Relaxed structures: P-3m1 HfS2(0001) on C2/m Ga4GeO8(001)

7 cells of HfS2(0001) on 4 of Ga4GeO8(001), with [1-100] along [010]; the film is strained by −4.1% and −4.3% in the plane and +4.0% along its normal. The learned potential PET-MAD placed the film on the substrate, for up to three pairs of terminations. DFT then relaxed up to 6 Å on each side of the interface, with the rest of the substrate held and the rest of the film rigid, and the same atoms of each slab alone.

The strained slab of P-3m1 HfS2(0001) alone (28 Hf and 56 S atoms), relaxed in r2SCAN+rVV10:
84
Lattice="6.0142 0 0 3.0071 12.1829 0 0 0 34.56" pbc="T T F"
S 3.64 0.498 6.666
S 0.634 2.238 6.665
S 3.641 3.979 6.665
S 6.647 5.72 6.664
S 3.64 7.46 6.665
S 6.647 9.2 6.666
S 3.641 10.941 6.666
Hf 1.638 0.495 8.177
Hf 4.646 2.236 8.172
Hf 1.637 3.976 8.172
Hf 4.644 5.716 8.173
Hf 7.652 7.457 8.174
Hf 4.645 9.197 8.175
Hf 7.653 10.938 8.171
S 5.644 0.499 9.677
S 2.639 2.24 9.677
S 5.646 3.98 9.676
S 2.638 5.72 9.676
S 5.645 7.46 9.677
S 2.638 9.202 9.676
S 5.646 10.941 9.677
S 3.639 0.494 12.717
S 0.632 2.234 12.717
S 3.639 3.975 12.717
S 6.646 5.715 12.717
S 3.639 7.456 12.717
S 6.646 9.196 12.717
S 3.639 10.937 12.717
Hf 1.636 0.494 14.224
Hf 4.643 2.235 14.224
Hf 1.636 3.975 14.224
Hf 4.643 5.716 14.224
Hf 7.65 7.456 14.224
Hf 4.643 9.197 14.224
Hf 7.65 10.937 14.224
S 5.642 0.495 15.732
S 2.635 2.236 15.732
S 5.642 3.976 15.732
S 2.635 5.716 15.732
S 5.642 7.457 15.732
S 2.635 9.197 15.732
S 5.642 10.938 15.732
S 3.639 0.494 18.839
S 0.632 2.234 18.839
S 3.639 3.975 18.839
S 6.646 5.715 18.839
S 3.639 7.456 18.839
S 6.646 9.196 18.839
S 3.639 10.937 18.839
Hf 1.636 0.494 20.346
Hf 4.643 2.235 20.346
Hf 1.636 3.975 20.346
Hf 4.643 5.716 20.346
Hf 7.65 7.456 20.346
Hf 4.643 9.197 20.346
Hf 7.65 10.937 20.346
S 5.642 0.495 21.854
S 2.635 2.236 21.854
S 5.642 3.976 21.854
S 2.635 5.716 21.854
S 5.642 7.457 21.854
S 2.635 9.197 21.854
S 5.642 10.938 21.854
S 3.64 0.495 24.884
S 0.632 2.235 24.884
S 3.64 3.976 24.884
S 6.647 5.716 24.884
S 3.64 7.457 24.884
S 6.647 9.197 24.884
S 3.64 10.938 24.884
Hf 1.637 0.489 26.387
Hf 4.644 2.23 26.387
Hf 1.637 3.97 26.387
Hf 4.644 5.71 26.387
Hf 7.651 7.451 26.387
Hf 4.644 9.191 26.387
Hf 7.651 10.932 26.387
S 5.641 0.493 27.896
S 2.634 2.234 27.896
S 5.641 3.974 27.896
S 2.634 5.715 27.896
S 5.641 7.455 27.896
S 2.634 9.196 27.896
S 5.641 10.936 27.896
